Relaxed structures: Al0.625Ga0.375As0.4375P0.5625/GaP0.6875Sb0.3125 on AlAs(001)

Each layer is strained to the substrate's lattice, and an alloy is one quasirandom cell.

A superlattice of the two layers (Al17As10Ga31P32Sb6), relaxed in r2SCAN:
96
Lattice="8.0115 0 0 0 8.0115 0 0 0 33.1434" pbc="T T T"
Al 7.963 0.003 0.618
Ga 4.051 7.997 0.611
Al 4.023 4.018 0.663
Al 7.992 3.995 0.676
As 1.998 0 1.998
P 6.01 0 1.999
P 6.007 4.002 2.003
As 2.002 4.002 2.058
Al 6.004 2.006 3.348
Al 6.044 6.003 3.326
Al 2.006 1.987 3.443
Al 1.959 6.021 3.425
P 4.03 2.004 4.724
P 7.986 2.003 4.713
As 4.028 6.008 4.745
P 7.981 6.003 4.731
Ga 7.959 0.007 6.042
Ga 4.059 0.057 6.095
Ga 4.014 3.95 6.118
Al 8 3.994 6.069
As 1.988 0.011 7.437
P 6.026 0.015 7.431
P 1.986 3.988 7.428
P 6.023 3.988 7.426
Al 6.013 6.008 8.724
Ga 1.952 2.044 8.828
Ga 6.057 2 8.767
Al 2.001 5.96 8.789
As 4.033 2.01 10.177
P 7.983 2.006 10.175
As 4.035 6.005 10.171
As 7.985 6.007 10.176
Al 7.943 3.955 11.541
Ga 4.053 0.004 11.6
Al 7.967 0.052 11.551
Al 4.078 4.008 11.596
As 1.987 3.986 12.885
As 1.985 0.02 12.96
P 6.03 0.019 12.967
P 6.029 3.99 12.97
Al 6.013 2.006 14.334
Al 1.948 5.97 14.299
Al 6.068 6.009 14.279
Al 2.006 2.044 14.358
As 4.001 5.977 15.637
P 0.01 2.034 15.674
P 4.002 2.04 15.665
P 0.009 5.978 15.664
Ga 0.109 8.01 16.935
Ga 3.89 0.04 16.952
Ga 4.011 3.974 17.094
Ga 8.01 4.007 17.074
P 2 0.003 18.355
P 2.004 4.007 18.415
P 6.01 4.005 18.448
Sb 6.006 8.009 18.423
Ga 1.995 1.982 19.717
Ga 2.014 6.033 19.731
Ga 6.013 2.124 19.879
Ga 5.997 5.886 19.894
P 0.045 2.005 21.114
P 3.957 2.006 21.11
P 0.047 6.011 21.112
P 3.958 6.006 21.171
Ga 0.133 4.007 22.387
Ga 3.853 3.971 22.44
Ga 0.013 0.004 22.468
Ga 3.994 0.04 22.507
P 1.979 0.023 23.843
P 6.039 0.05 23.844
P 1.966 3.972 23.835
Sb 6.025 3.991 23.879
Ga 1.996 5.982 25.089
Ga 1.893 2.018 25.229
Ga 6.008 6.185 25.26
Ga 6.161 1.867 25.394
P 0.075 1.998 26.794
Sb 3.97 1.993 26.799
Sb 0.057 6.012 26.787
Sb 3.944 6.004 26.793
Ga 0.178 0.132 28.245
Ga 0.011 3.879 28.313
Ga 4.01 3.993 28.445
Ga 3.789 8.006 28.386
Sb 6.023 0.014 29.683
P 1.982 3.975 29.733
P 6.039 3.968 29.722
P 1.949 0.025 29.811
Ga 2 2.023 31.135
Ga 6.044 5.879 31.134
Ga 1.963 5.982 31.091
Ga 6.004 2.112 31.185
P 4.005 5.976 32.42
P -0.001 2.029 32.482
P 4 2.031 32.482
P 0 5.973 32.486
